Relaxed structures from a DFT study of S substituting for Si at the coincidence interface of B20 CoSi(001) with O-terminated α-quartz SiO2(0001)

They can include metastable forms and reference structures, such as a clean host or a free molecule. Learned potentials proposed many of the starting structures, and made any amorphous part.

A periodic cell (Co81O84SSi115, net moment 19.4 μB), relaxed in r2SCAN with the first 53 atoms held:
281
Lattice="8.7644 0 0 -4.3822 17.5288 0 0.4487 0.4788 22.386" pbc="T T T"
Si 4.961 2.106 0.055
Si 5.24 7.024 0.192
Co 1.742 8.999 0.379
Si 0.798 11.449 0.407
Si 0.875 2.585 0.453
Si -3.545 15.672 0.505
Si 0.904 15.664 0.513
Co 1.72 0.313 0.612
Co 6.08 4.742 0.554
Co 1.71 4.808 0.555
Si 0.775 6.864 0.585
Co 6.117 9.206 0.722
Co 1.696 13.531 0.729
Co 6.09 0.322 0.773
Co -2.66 13.545 0.801
Si -0.496 4.602 1.247
Si 8.269 0.207 1.279
Si -0.508 8.976 1.32
Si 3.877 13.313 1.329
Si 3.868 0.141 1.441
Co 3.057 2.437 1.383
Si 3.843 4.599 1.356
Co -1.408 6.84 1.446
Co 3.075 6.915 1.446
Si 3.875 9.056 1.356
Co -1.292 11.284 1.366
Si -0.504 13.457 1.439
Co 7.423 2.461 1.516
Co 2.893 11.208 1.535
Co -1.381 15.606 1.588
Co 3.031 15.618 1.562
Si 5.923 9.866 20.24
Si 1.779 1.91 20.289
Si 1.935 6.838 20.293
Si 1.665 12.05 20.29
Si -2.712 14.77 20.303
Si 1.408 17.558 20.334
Si 5.902 5.007 20.362
O 5.599 11.293 20.96
O 2.257 5.487 21.055
O 2.32 0.68 21.152
O 5.605 1.396 21.216
O 0.958 2.953 21.24
O -2.026 13.551 21.185
O 5.63 6.295 21.336
O 5.339 15.816 21.296
O 1.158 16.252 21.252
O 1.503 8 21.426
O 6.083 8.739 21.401
O 1.635 10.843 21.438
O 1.351 13.187 21.415
O 6.093 3.86 21.544
Si -2.283 12.115 22.076
Co 0.801 1.561 2.695
Co 5.179 1.584 2.749
Si 1.689 3.795 2.68
Si 6.04 3.772 2.699
Co 0.797 5.929 2.733
Co 5.164 5.904 2.711
Si 6.023 8.147 2.744
Si 1.684 8.174 2.703
Co 0.768 10.277 2.665
Co 5.173 10.333 2.789
Si -2.738 12.512 2.773
Si 1.656 12.561 2.792
Co 0.787 14.718 2.848
Co 5.142 14.695 2.797
Si -2.726 16.945 2.779
Si 1.687 16.942 2.816
Si 3.026 1.592 3.546
Si -1.351 5.951 3.539
Si 3.041 5.977 3.548
Si -1.371 10.346 3.534
Si 7.424 1.587 3.584
Co -0.426 3.72 3.615
Co 3.925 3.712 3.637
Co -0.444 8.107 3.626
Co 3.927 8.102 3.643
Si 3.033 10.343 3.584
Si -1.365 14.733 3.639
Si 3.034 14.74 3.631
Co -0.452 12.466 3.664
Co 3.907 12.481 3.71
Co -0.451 16.885 3.711
Co 3.943 16.887 3.682
Co 1.704 0.307 4.924
Co 1.735 4.632 4.854
Co 6.094 4.632 4.874
Si 0.85 6.776 4.939
Si 5.225 6.758 4.947
Co 1.712 9.05 4.885
Co 6.083 9.014 4.898
Co -2.678 13.415 4.935
Co 1.729 13.4 4.948
Co 6.099 0.284 4.95
Si 0.831 2.41 4.971
Si 5.212 2.396 4.993
Si 0.832 11.162 4.978
Si 5.24 11.168 4.991
Si -3.562 15.56 5.021
Si 0.846 15.577 5.051
Si -0.53 4.593 5.739
Si 3.815 0.242 5.849
Si 8.204 0.201 5.837
Co 2.98 2.461 5.779
Co 7.336 2.467 5.841
Si 3.848 4.583 5.779
Co -1.392 6.825 5.78
Co 2.977 6.826 5.804
Si -0.549 8.985 5.757
Si 3.846 8.961 5.781
Co -1.392 11.212 5.838
Si -0.513 13.358 5.793
Si 3.854 13.38 5.839
Co -1.423 15.647 5.822
Co 2.94 11.241 5.865
Co 2.97 15.617 5.883
Co 0.687 1.53 7.095
Co 0.797 5.889 7.058
Co 5.159 5.896 7.089
Si 6.039 8.138 7.111
Co 0.813 10.241 7.08
Co 5.13 10.286 7.105
Co 0.82 14.665 7.146
Co 5.114 1.5 7.166
Si 1.674 3.679 7.159
Si 6.036 3.737 7.216
Si 1.681 8.123 7.157
Si -2.735 12.526 7.19
Co 5.14 14.716 7.168
Si -2.725 16.972 7.234
Si 1.673 16.912 7.342
Si 1.658 12.495 7.392
Si -1.405 14.638 7.772
Co -0.458 3.773 7.943
Si 3.021 5.963 7.947
Si 7.439 6 7.936
Co -0.46 8.092 7.945
Si 7.345 1.53 7.992
Co 3.886 3.691 8.002
Si 2.991 10.299 7.966
Si -1.253 10.408 8.037
Co 3.916 12.469 8.007
Co -0.54 12.56 8.013
Si 2.971 14.682 8.004
Co 3.887 8.081 8.05
Co -0.468 16.803 8.158
Co 3.881 16.911 8.152
S 3.735 1.595 8.877
Co 1.887 0.486 9.198
Co 1.634 4.704 9.201
Co 6.162 4.742 9.245
Co 6.131 9.058 9.171
Si 5.295 6.835 9.349
Co -2.693 13.405 9.349
Co 1.733 8.937 9.374
Si 5.254 11.12 9.447
Si 0.662 2.393 9.463
Si 0.797 6.828 9.474
Co 0.696 11.139 9.495
Co 1.936 13.366 9.636
Co 1.756 15.957 9.56
Co 5.544 0.755 9.66
Co -0.263 14.599 9.661
Si -2.456 15.757 9.68
Co 7.158 2.681 9.865
Co 4.144 15.095 9.898
Si 4.057 4.784 9.973
Si -0.522 9.101 10.03
Co 2.975 11.074 10.019
Si -0.512 4.753 10.193
Co 2.955 6.714 10.223
Co -1.339 6.993 10.152
Si 4.017 9.047 10.159
Si 3.349 17.702 10.232
Co 2.767 2.9 10.38
Si -0.91 12.486 10.409
Si -0.237 16.795 10.548
Si 4.13 12.902 10.595
Si 5.719 2.082 11.435
Si 1.988 4.989 11.416
Si 1.621 10.023 11.447
Si 1.658 14.702 11.41
O 4.033 8.074 11.582
O 3.902 17.714 11.799
O 0.26 4.917 11.881
O 4.233 2.649 11.991
O 7.145 6.743 12.016
O -1.233 12.137 11.995
O -0.86 16.819 12.085
O 0.146 9.952 12.233
O 4.415 12.731 12.22
O 2.955 14.861 12.423
O 0.507 14.674 12.599
O 6.543 1.853 12.845
O 2.487 9.695 12.816
O 2.589 4.541 12.885
Si -0.623 5.952 12.94
Si 7.922 1.02 13.146
Si 3.631 8.595 13.092
Si -0.557 11.15 13.087
Si 3.698 3.448 13.343
Si 3.797 13.775 13.285
Si -0.279 15.898 13.303
O 0.39 1.976 13.603
O 0.514 6.847 13.655
O 4.874 9.286 13.812
O 0.522 11.992 13.926
O 7.45 4.982 14.031
O 3.06 7.392 14.002
O 4.943 14.636 13.974
O 4.901 4.215 14.052
O -1.573 10.426 14.077
O 0.683 16.892 14.111
O 2.966 2.35 14.256
O -1.343 15.264 14.311
O 2.944 12.949 14.372
O 3.219 17.56 14.382
Si 1.474 2.044 14.82
Si 1.656 7.09 14.766
Si 6.035 9.646 14.86
Si 6.201 4.553 14.953
Si 1.637 12.294 15.046
Si -2.629 14.635 15.035
Si 1.875 17.122 15.164
O 1.514 0.6 15.516
O 6.568 8.283 15.549
O -2.369 13.13 15.564
O 1.827 5.777 15.673
O 1.247 8.366 15.668
O 6.598 3.231 15.777
O 2.038 10.909 15.771
O 1.113 3.216 15.869
O 2.19 15.733 15.912
O 5.826 5.764 15.953
O 5.502 10.651 16.008
O 1.057 13.342 16.137
O 5.765 0.747 16.178
O -3.067 15.56 16.271
Si 1.512 9.641 16.619
Si 1.427 4.579 16.68
Si 6.101 7.191 16.654
Si 5.859 12.08 16.674
Si -3.052 17.101 16.742
Si 6.037 2.179 16.872
Si 1.491 14.691 16.928
O 4.719 7.683 17.331
O 0.118 10.03 17.347
O 4.487 12.604 17.342
O 4.675 2.749 17.509
O 0.075 4.948 17.48
O 0.162 15.367 17.535
O 4.291 17.352 17.471
O 2.676 4.428 17.688
O 2.638 9.289 17.713
O -1.751 17.277 17.679
O 7.265 7.046 17.768
O -1.727 11.907 17.773
O 7.172 1.988 18
O 2.579 14.325 18.068
Si 3.82 8.462 18.42
Si 3.768 3.603 18.54
Si -0.538 5.995 18.548
Si -0.627 10.938 18.453
Si -0.683 16.376 18.485
Si 8.144 0.849 18.612
Si 3.77 13.359 18.572
O 0.709 1.55 19.14
O 0.334 17.446 19.138
O 4.745 9.527 19.216
O 0.468 11.846 19.23
O 4.744 4.647 19.326
O 0.663 6.779 19.269
O 4.905 14.189 19.34
O 3.203 7.414 19.462
O -1.41 9.977 19.494
O 3.07 12.251 19.54
O -1.494 15.428 19.501
O 3.047 2.639 19.583
O 7.31 5.189 19.616
O 2.913 17.57 19.727

A periodic cell (Co81O84SSi115, net moment 18.6 μB), relaxed in r2SCAN with the first 53 atoms held:
281
Lattice="8.7644 0 0 -4.3822 17.5288 0 0.4487 0.4788 22.386" pbc="T T T"
Si 4.961 2.106 0.055
Si 5.24 7.024 0.192
Co 1.742 8.999 0.379
Si 0.798 11.449 0.407
Si 0.875 2.585 0.453
Si -3.545 15.672 0.505
Si 0.904 15.664 0.513
Co 1.72 0.313 0.612
Co 6.08 4.742 0.554
Co 1.71 4.808 0.555
Si 0.775 6.864 0.585
Co 6.117 9.206 0.722
Co 1.696 13.531 0.729
Co 6.09 0.322 0.773
Co -2.66 13.545 0.801
Si -0.496 4.602 1.247
Si 8.269 0.207 1.279
Si -0.508 8.976 1.32
Si 3.877 13.313 1.329
Si 3.868 0.141 1.441
Co 3.057 2.437 1.383
Si 3.843 4.599 1.356
Co -1.408 6.84 1.446
Co 3.075 6.915 1.446
Si 3.875 9.056 1.356
Co -1.292 11.284 1.366
Si -0.504 13.457 1.439
Co 7.423 2.461 1.516
Co 2.893 11.208 1.535
Co -1.381 15.606 1.588
Co 3.031 15.618 1.562
Si 5.923 9.866 20.24
Si 1.779 1.91 20.289
Si 1.935 6.838 20.293
Si 1.665 12.05 20.29
Si -2.712 14.77 20.303
Si 1.408 17.558 20.334
Si 5.902 5.007 20.362
O 5.599 11.293 20.96
O 2.257 5.487 21.055
O 2.32 0.68 21.152
O 5.605 1.396 21.216
O 0.958 2.953 21.24
O -2.026 13.551 21.185
O 5.63 6.295 21.336
O 5.339 15.816 21.296
O 1.158 16.252 21.252
O 1.503 8 21.426
O 6.083 8.739 21.401
O 1.635 10.843 21.438
O 1.351 13.187 21.415
O 6.093 3.86 21.544
Si -2.283 12.115 22.076
Co 0.811 1.563 2.697
Co 5.181 1.582 2.747
Si 1.698 3.799 2.688
Si 6.038 3.775 2.692
Co 0.807 5.931 2.73
Co 5.168 5.914 2.709
Si 6.025 8.145 2.743
Si 1.684 8.17 2.705
Co 0.77 10.274 2.667
Co 5.176 10.331 2.788
Si -2.73 12.511 2.772
Si 1.657 12.559 2.795
Co 5.147 14.696 2.805
Si -2.725 16.945 2.782
Si 1.689 16.94 2.817
Co 0.794 14.714 2.858
Si -1.344 5.951 3.534
Si -1.367 10.345 3.533
Si 3.035 1.591 3.559
Si 7.429 1.587 3.579
Co -0.419 3.722 3.616
Co 3.927 3.711 3.624
Si 3.042 5.97 3.55
Co -0.441 8.105 3.631
Co 3.926 8.1 3.643
Si 3.032 10.334 3.579
Si -1.356 14.734 3.646
Si 3.037 14.734 3.633
Co -0.446 12.47 3.673
Co 3.911 12.471 3.694
Co -0.441 16.876 3.714
Co 3.939 16.878 3.691
Co 1.716 0.283 4.931
Co 1.732 4.638 4.878
Co 6.106 4.634 4.869
Si 0.851 6.77 4.949
Si 5.23 6.76 4.944
Co 1.71 9.045 4.891
Co 6.086 9.011 4.898
Co -2.667 13.416 4.938
Co 6.099 0.279 4.954
Si 0.857 2.412 4.961
Si 5.233 2.41 4.963
Si 0.833 11.157 4.981
Si 5.243 11.159 4.981
Co 1.739 13.402 4.967
Si -3.547 15.561 5.022
Si 0.855 15.565 5.077
Si -0.516 4.608 5.743
Si 3.831 0.231 5.843
Si 8.227 0.238 5.813
Co 2.987 2.444 5.84
Co 7.378 2.479 5.811
Si 3.859 4.584 5.763
Co -1.392 6.82 5.784
Co 2.981 6.826 5.813
Si -0.551 8.978 5.76
Si 3.848 8.952 5.779
Co -1.389 11.208 5.826
Si 3.878 13.334 5.798
Si -0.492 13.364 5.814
Co 2.935 11.227 5.864
Co -1.403 15.635 5.864
Co 2.979 15.608 5.947
Co 0.763 1.551 7.116
Co 5.144 1.553 7.097
Si 1.679 3.75 7.146
Co 0.811 5.9 7.098
Co 5.169 5.899 7.084
Si 6.037 8.13 7.118
Co 0.812 10.226 7.09
Co 5.132 10.277 7.093
Si 6.056 3.739 7.2
Si 1.679 8.114 7.17
Si -2.732 12.519 7.171
Co 0.853 14.68 7.233
Co 5.08 14.703 7.19
Si -2.728 16.94 7.242
Si 1.579 17.02 7.309
Si 1.633 12.417 7.443
Si -1.392 14.627 7.816
Si 7.346 1.578 7.945
Si 7.438 6 7.947
Co 3.905 3.728 7.983
Co -0.436 3.783 7.961
Si 3.018 5.949 7.953
Co -0.466 8.103 7.956
Si 2.996 10.277 7.956
Si -1.27 10.399 8.016
Co 3.944 12.43 7.988
Co -0.573 12.549 7.99
S 3.028 14.895 8.042
Co 3.866 16.976 8.037
Si 3.105 1.592 8.067
Co 3.882 8.072 8.067
Co -0.546 16.797 8.278
Co 6.153 4.723 9.248
Co 6.115 9.066 9.178
Co 1.659 0.404 9.293
Co 1.687 4.639 9.303
Co -2.717 13.399 9.334
Si 5.295 6.825 9.354
Co 1.731 8.958 9.387
Si 0.678 2.427 9.53
Si 0.803 6.825 9.465
Si 5.235 11.128 9.457
Co 0.655 11.181 9.527
Co 2.132 13.545 9.466
Co 1.894 16.118 9.469
Co 5.476 0.862 9.643
Si -2.375 15.721 9.709
Co -0.226 14.492 9.77
Co 7.174 2.67 9.856
Si 4.023 4.742 9.941
Co 4.226 15.202 9.852
Si -0.53 9.123 10.023
Co 2.946 11.139 9.978
Co -1.342 6.999 10.145
Si 7.752 0.278 10.218
Co 3.011 2.507 10.236
Si -0.517 4.742 10.206
Co 2.953 6.709 10.24
Si 3.995 9.07 10.156
Si -1.075 12.351 10.409
Si -0.826 17.697 10.534
Si 4.112 12.98 10.563
Si 1.709 14.85 11.275
Si 5.72 2.188 11.427
Si 1.875 5.146 11.448
Si 1.615 10.067 11.447
O 4.022 8.097 11.579
O 3.853 17.735 11.813
O 0.188 4.968 11.922
O 4.282 2.871 11.987
O 7.095 6.81 12.02
O -1.342 12.074 12.022
O 0.211 14.89 12.02
O -1.109 17.093 12.066
O 4.337 12.851 12.194
O 0.166 9.965 12.273
O 2.646 14.817 12.614
O 2.517 4.575 12.832
O 2.528 9.774 12.796
O 6.484 1.883 12.855
Si -0.712 6 12.964
Si 3.622 8.629 13.087
Si -0.577 11.146 13.109
Si -0.437 15.99 13.052
Si 7.86 1.04 13.151
Si 3.639 3.534 13.349
Si 3.677 13.791 13.324
O 0.32 1.996 13.625
O 0.445 6.853 13.7
O 4.883 9.274 13.822
O 0.483 12.066 13.904
O 0.654 16.767 13.935
O 7.336 5.014 14.022
O 2.999 7.436 13.977
O 4.801 14.692 14.006
O -1.427 15.191 14.031
O -1.536 10.39 14.133
O 2.907 2.372 14.178
O 4.766 4.314 14.157
O 2.952 12.864 14.417
O 3.141 17.561 14.365
Si 1.438 2.058 14.804
Si 1.625 7.085 14.773
Si 6.037 9.627 14.88
Si -2.652 14.634 14.921
Si 6.131 4.562 14.989
Si 1.602 12.266 15.053
Si 1.767 17.079 15.063
O 1.504 0.617 15.505
O -2.406 13.125 15.467
O 1.853 5.753 15.641
O 6.556 8.255 15.564
O 6.536 3.19 15.725
O 1.214 8.315 15.73
O 1.965 10.853 15.731
O 1.107 3.221 15.871
O 2.103 15.72 15.857
O 5.604 0.719 16.046
O 5.501 10.647 16.014
O 5.832 5.737 16.052
O 1.044 13.307 16.162
O -2.921 15.574 16.192
Si 1.479 9.616 16.639
Si 5.864 12.101 16.63
Si 1.436 4.583 16.675
Si 6.094 7.191 16.695
Si -3.001 17.092 16.718
Si 5.987 2.106 16.799
Si 1.475 14.678 16.917
O 4.705 7.702 17.337
O 4.504 12.625 17.322
O 0.094 10.022 17.363
O 4.68 2.713 17.518
O 0.083 4.98 17.466
O 4.357 17.258 17.499
O 0.158 15.34 17.556
O 2.687 4.419 17.677
O 2.624 9.31 17.727
O -1.705 11.948 17.719
O -1.708 17.297 17.657
O 7.255 7.072 17.812
O 7.174 1.85 17.856
O 2.604 14.349 18.028
Si 3.807 8.477 18.429
Si -0.639 10.967 18.441
Si 3.776 3.589 18.533
Si -0.676 16.376 18.484
Si 8.162 0.794 18.584
Si -0.539 6.001 18.555
Si 3.775 13.369 18.554
O 0.692 1.552 19.138
O 0.343 17.445 19.133
O 4.732 9.534 19.229
O 0.461 11.857 19.232
O 4.749 4.636 19.321
O 0.661 6.782 19.275
O 4.906 14.186 19.34
O 3.198 7.415 19.461
O -1.428 10.006 19.477
O 3.057 12.264 19.516
O -1.507 15.445 19.499
O 3.043 2.637 19.578
O 7.313 5.177 19.613
O 2.912 17.566 19.721

A slab (Co81O84SSi115, net moment 17 μB), relaxed in r2SCAN with the first 53 atoms held:
281
Lattice="8.7644 0 0 -4.3822 17.5288 0 0 0 35.24" pbc="T T F"
Si 1.779 1.91 15.223
Si 1.935 6.838 15.227
Si 5.923 9.866 15.174
Si 1.665 12.05 15.224
Si -2.712 14.77 15.237
Si 5.79 0.029 15.268
Si 5.902 5.007 15.296
O 5.599 11.293 15.894
O 2.257 5.487 15.989
O 2.32 0.68 16.086
O -2.026 13.551 16.119
O 5.605 1.396 16.151
O 0.958 2.953 16.174
O -3.425 15.816 16.23
O 1.158 16.252 16.186
O 5.63 6.295 16.271
O 6.083 8.739 16.335
O 1.351 13.187 16.349
O 1.503 8 16.36
O 1.635 10.843 16.373
O 6.093 3.86 16.478
Si -2.283 12.115 17.011
Si 5.41 2.585 17.376
Si 5.689 7.503 17.513
Co 2.191 9.478 17.699
Si 1.246 11.928 17.727
Si 1.324 3.064 17.773
Si 1.353 16.142 17.834
Si -3.097 16.15 17.826
Co 2.169 0.791 17.932
Co 6.529 5.221 17.875
Co 2.159 5.287 17.875
Si 1.224 7.343 17.906
Co -2.199 9.685 18.043
Co 2.145 14.01 18.05
Co 6.538 0.801 18.093
Co -2.212 14.024 18.121
Si -0.047 0.686 18.599
Si -0.047 5.081 18.567
Si -0.059 9.455 18.641
Si 4.325 13.792 18.649
Co 3.506 2.916 18.703
Si 4.292 5.077 18.677
Si 4.324 9.534 18.676
Co -0.844 11.763 18.687
Si 4.316 0.619 18.761
Co 7.871 2.94 18.836
Co -0.959 7.318 18.767
Co 3.523 7.393 18.766
Si -0.055 13.936 18.759
Co 3.342 11.687 18.855
Co -0.933 16.084 18.909
Co 3.48 16.097 18.883
O 3.844 3.488 6.537
O -0.763 5.774 6.505
O 3.692 8.124 6.61
O -0.449 11.116 6.556
O -0.414 16.073 6.571
O 7.141 1.264 6.729
O 3.517 12.843 6.783
O 6.398 2.262 7.749
O 1.089 4.452 7.743
O 1.151 9.533 7.784
O 1.087 14.438 7.925
O 2.409 15.051 7.93
O 2.388 5.027 8.041
Si -0.183 5.532 7.992
Si 3.531 3.784 8.1
Si 3.532 8.798 8.069
O 2.457 10.096 8.079
Si -0.072 10.658 8.055
Si 3.469 13.754 8.111
Si -0.097 15.62 8.083
Si 7.651 1.361 8.265
O 4.856 14.466 8.53
O 0.302 1.997 8.613
O 4.867 9.467 8.675
O 0.431 6.811 8.758
O -1.312 9.949 8.8
O -1.332 14.915 8.841
O 2.895 2.531 8.912
O 4.759 4.418 8.933
O 7.415 4.906 8.921
O 0.47 11.813 9.041
O 0.451 16.804 9.04
O 3.004 7.639 9.07
O 7.363 0.179 9.312
O 2.987 12.823 9.345
Si 6.145 9.567 9.646
Si -2.712 14.602 9.601
Si 1.508 2.205 9.671
Si 6.116 4.527 9.794
Si 1.615 7.203 9.771
Si 1.66 12.229 10.036
Si 1.664 17.111 10.046
O 6.436 8.158 10.389
O -2.511 13.233 10.441
O 1.64 0.856 10.526
O 6.43 3.109 10.526
O 1.103 8.469 10.637
O -3.091 15.768 10.65
O 1.17 3.425 10.674
O 1.901 5.988 10.796
O 5.815 10.662 10.797
O 2.121 15.776 10.827
O 5.87 5.644 10.945
O 2.119 10.942 10.902
O 5.528 0.692 11.108
O 1.068 13.345 11.058
Si -2.835 12.093 11.518
Si -2.983 17.127 11.493
Si 1.474 4.681 11.625
Si 6.087 7.116 11.56
Si 1.508 9.652 11.633
Si 5.981 2.114 11.721
Si 1.546 14.668 11.844
O 4.735 7.597 12.312
O 4.554 12.428 12.311
O 0.13 10.048 12.373
O 4.411 17.276 12.367
O 4.736 2.747 12.518
O 0.105 4.938 12.453
O -1.691 17.078 12.46
O 2.695 4.412 12.643
O -1.654 12.008 12.642
O 0.275 15.272 12.621
O 7.24 1.891 12.717
O -1.482 7.051 12.667
O 2.62 9.184 12.699
O 2.721 14.288 12.891
Si 8.182 0.793 13.448
Si 3.84 8.401 13.371
Si -0.637 11.011 13.387
Si -0.649 16.325 13.415
Si 3.781 3.595 13.49
Si -0.537 6.009 13.468
Si 3.833 13.281 13.467
O 0.699 1.521 14.086
O 0.284 17.456 14.109
O 0.655 6.791 14.223
O 4.75 9.492 14.163
O 0.442 11.906 14.204
O 4.72 4.652 14.303
O 4.941 14.137 14.266
O -1.427 10.051 14.434
O 3.053 2.634 14.54
O 3.241 7.378 14.456
O 3.068 12.245 14.478
O -1.494 15.452 14.476
O 7.267 0.054 14.585
O 7.304 5.21 14.551
Co 1.252 2.034 20.023
Si 6.478 4.248 20.008
Si 2.148 4.277 20.017
Co 5.621 6.395 20.032
Si 2.136 8.649 20.031
Co 1.224 10.752 19.994
Co 5.622 2.05 20.086
Co 1.259 6.404 20.054
Si 6.485 8.629 20.071
Co 5.625 10.806 20.119
Si -2.287 12.989 20.098
Si 2.108 13.036 20.116
Co -3.169 15.179 20.122
Si -2.28 17.414 20.116
Si 2.13 17.414 20.125
Co 1.239 15.19 20.168
Si 3.478 2.073 20.884
Si 7.873 2.07 20.901
Co 4.375 4.193 20.946
Si -0.888 6.441 20.858
Si 3.492 6.446 20.875
Si -0.912 10.829 20.864
Si 3.489 10.825 20.916
Si 3.486 15.205 20.947
Co 0.024 4.187 20.966
Co 0.011 8.59 20.968
Co 4.386 8.582 20.978
Co 0.006 12.945 20.999
Co 4.361 12.951 21.038
Si -0.916 15.201 20.966
Co 0.01 17.352 21.04
Co 4.373 17.357 21.029
Co 2.18 5.112 22.218
Co 6.567 5.114 22.181
Co -2.212 9.502 22.232
Co 2.184 9.523 22.215
Co 2.165 0.757 22.252
Co 6.569 0.761 22.269
Si 1.311 2.881 22.301
Si 5.667 2.889 22.293
Si 1.313 7.249 22.264
Si 5.696 7.251 22.275
Si 1.294 11.636 22.313
Si 5.7 11.643 22.339
Co -2.226 13.88 22.271
Co 2.191 13.883 22.284
Si -3.097 16.024 22.339
Si 1.293 16.031 22.368
Si -0.071 5.083 23.082
Si 4.314 5.067 23.089
Co -0.936 7.314 23.126
Co 3.454 7.301 23.128
Si -0.087 9.472 23.098
Si 4.331 9.453 23.123
Si -0.077 13.84 23.127
Si -0.073 0.7 23.16
Si 4.273 0.688 23.174
Co 3.441 2.925 23.171
Co 7.791 2.949 23.152
Co -0.933 11.685 23.187
Co 3.419 11.715 23.201
Si 4.32 13.836 23.174
Co -0.971 16.103 23.174
Co 3.416 16.093 23.202
Co 5.603 2.001 24.421
Co 1.252 6.376 24.402
Co 5.639 6.374 24.408
Si 2.161 8.604 24.436
Co 1.287 10.724 24.42
Co 1.238 2.013 24.459
Si 2.124 4.235 24.491
Si 6.512 4.262 24.521
Si 6.527 8.621 24.502
Co 5.634 10.769 24.481
Co 1.291 15.13 24.473
Co -3.168 15.161 24.492
Si -2.255 12.994 24.575
Si -2.284 17.381 24.61
Si 2.098 17.366 24.636
Si 2.14 12.968 24.663
Si -0.961 15.146 25.176
Si 3.47 2.073 25.342
Si 7.868 2.11 25.297
Co -0.007 4.242 25.326
Co 4.381 4.219 25.336
Si 3.53 6.438 25.305
Si -0.869 6.46 25.303
Co 4.406 8.541 25.337
Co 0.008 8.6 25.286
Co -0.042 13.044 25.325
Si 3.515 10.827 25.36
Si -0.779 10.859 25.428
Co 4.387 12.974 25.442
Si 3.491 15.146 25.358
Co 4.313 17.388 25.371
Co -0.041 17.34 25.468
Co 2.245 9.428 26.542
Co 6.496 0.97 26.643
Co 2.18 5.155 26.573
Co 6.563 5.202 26.609
Si 1.314 7.329 26.617
Co -2.156 9.499 26.607
Co 2.146 0.797 26.716
Co 1.157 11.499 26.84
Co -2.199 13.892 26.79
Si 1.26 2.977 26.882
Si 5.673 7.291 26.936
Si 5.757 11.571 26.92
Co 2.159 13.693 26.902
Co 2.238 16.222 26.918
Si 5.637 3.074 26.992
Co 0.213 15.123 27.015
Co -3.845 16.096 27.319
Si -0.098 0.902 27.435
Co 7.839 3.028 27.436
Si -1.576 16.299 27.368
Si 4.385 0.914 27.506
Co 3.441 3.021 27.466
Si 4.315 5.166 27.522
Co 3.421 7.294 27.484
Co -0.828 7.353 27.486
Si 4.383 9.407 27.528
Si -0.027 9.496 27.524
Co 3.523 11.532 27.508
Si -0.067 5.103 27.58
Si -0.273 13.009 27.608
Si 4.491 13.551 27.678
S 3.184 15.095 28.588
Si 1.602 6.36 28.742
Si 1.962 10.403 28.732
